Relaxed structures: R-3c Al2O3(0001) on Fddd RuGa2(001)

1 cell of Al2O3(0001) on 1 of RuGa2(001), with [11-20] along [110]; the film is strained by −0.7% and −0.8% in the plane and +0.5% along its normal. The learned potential PET-MAD placed the film on the substrate, for up to three pairs of terminations. DFT then relaxed up to 6 Å on each side of the interface, with the rest of the substrate held and the rest of the film rigid, and the same atoms of each slab alone.

The strained slab of R-3c Al2O3(0001) alone (16 Al and 24 O atoms), relaxed in r2SCAN+rVV10:
40
Lattice="4.7109 0 0 2.3522 4.0816 0 0 0 28.8" pbc="T T F"
Al 5.416 2.87 6.625
O 2.193 0.216 6.802
O 4.616 1.401 6.802
O 2.377 2.908 6.803
Al 3.062 1.509 7.696
Al 0.708 0.148 7.955
O 3.797 0.237 8.961
O 1.595 1.508 8.962
O 3.795 2.779 8.961
Al 5.417 2.869 9.844
Al 3.062 1.508 10.292
O 2.34 0.04 11.147
O 4.695 1.615 11.147
O 2.152 2.869 11.148
Al 0.708 0.148 11.996
Al 5.417 2.869 12.468
O 3.972 0.147 13.317
O 1.43 1.401 13.316
O 3.785 2.976 13.317
Al 3.062 1.509 14.164
Al 0.708 0.147 14.637
O 2.34 0.255 15.485
O 4.509 1.509 15.485
O 2.338 2.761 15.485
Al 5.417 2.869 16.333
Al 3.063 1.508 16.806
O 3.786 0.04 17.654
O 1.431 1.616 17.654
O 3.97 2.869 17.655
Al 0.708 0.148 18.507
Al 5.417 2.869 18.958
O 2.176 0.148 19.837
O 4.684 1.42 19.837
O 2.328 2.958 19.837
Al 3.062 1.509 20.841
Al 0.708 0.148 21.099
O 3.863 0.254 21.995
O 1.576 1.442 21.994
O 3.746 2.829 21.996
Al 5.417 2.869 22.204
